Relaxed structures: R-3m KPrS2(10-14) on Fm-3m PbSe(100)

1 cell of KPrS2(10-14) on 2 of PbSe(100), with [1-210] along [011]; the film is strained by +3.3% and −0.9% in the plane and −0.2% along its normal. The learned potential PET-MAD placed the film on the substrate, for up to three pairs of terminations. DFT then relaxed up to 6 Å on each side of the interface, with the rest of the substrate held and the rest of the film rigid, and the same atoms of each slab alone.

The interface (6 K, 16 Pb, 6 Pr, 12 S and 16 Se atoms), relaxed in r2SCAN+rVV10:
56
Lattice="4.3452 0 0 0 8.6904 0 0 0 53.76" pbc="T T F"
Pb 2.167 2.171 6.974
Se 4.343 4.338 6.954
Pb 2.167 6.516 6.974
Se 4.343 8.683 6.954
Pb 4.342 0 9.851
Se 2.168 2.169 9.859
Pb 4.342 4.345 9.851
Se 2.168 6.514 9.859
Se 0 0 13.061
Pb 2.173 2.173 13.061
Se 0 4.345 13.061
Pb 2.173 6.518 13.061
Pb 0 0 16.133
Se 2.173 2.173 16.133
Pb 0 4.345 16.133
Se 2.173 6.518 16.133
Se 0 0 19.206
Pb 2.173 2.173 19.206
Se 0 4.345 19.206
Pb 2.173 6.518 19.206
Pb 0 0 22.278
Se 2.173 2.173 22.278
Pb 0 4.345 22.278
Se 2.173 6.518 22.278
Se 0 0.009 25.325
Pb 2.173 2.156 25.325
Se 0 4.336 25.393
Pb 2.173 6.537 25.362
Pb 0 4.397 28.404
Se 2.173 6.522 28.357
Se 2.173 2.192 28.468
Pb 0 8.681 28.487
S 0 0.207 31.365
Pr 2.173 2.101 31.47
K 2.172 6.486 31.532
S 0.001 4.063 31.586
S 2.173 2.215 34.335
Pr 0.001 4.133 34.483
K 0.001 8.488 34.509
S 2.174 6.065 34.654
S 0.002 4.16 37.355
K 2.172 1.779 37.512
Pr 2.173 6.124 37.512
S 4.343 8.091 37.67
S 2.175 6.162 40.38
K 0 3.78 40.537
Pr 0.001 8.125 40.538
S 2.17 1.402 40.696
S 4.343 8.226 43.44
Pr 2.172 1.466 43.604
K 2.17 5.844 43.588
S 4.34 3.447 43.707
S 2.171 1.637 46.465
Pr 4.343 3.632 46.5
S 2.169 5.432 46.745
K 0 7.86 46.676

The strained slab of R-3m KPrS2(10-14) alone (6 K, 6 Pr and 12 S atoms), relaxed in r2SCAN+rVV10:
24
Lattice="4.3452 0 0 0 8.6904 0 0 0 28.8" pbc="T T F"
S 0.004 0.283 6.724
K 2.176 6.517 6.729
Pr 2.177 2.074 7.019
S 0.004 4.052 6.992
S 2.177 2.259 9.759
Pr 0.004 4.231 9.837
K 0.005 8.519 9.863
S 2.177 6.134 10.002
S 0.006 4.247 12.726
K 2.176 1.866 12.883
Pr 2.177 6.21 12.884
S 0.001 8.177 13.042
S 2.179 6.248 15.751
K 0.003 3.867 15.909
Pr 0.004 8.211 15.91
S 2.174 1.488 16.067
S 0.001 8.313 18.812
Pr 2.175 1.553 18.976
K 2.173 5.93 18.959
S 4.343 3.534 19.078
S 2.175 1.723 21.836
Pr 0.001 3.718 21.872
K 0.003 7.946 22.048
S 2.172 5.518 22.116
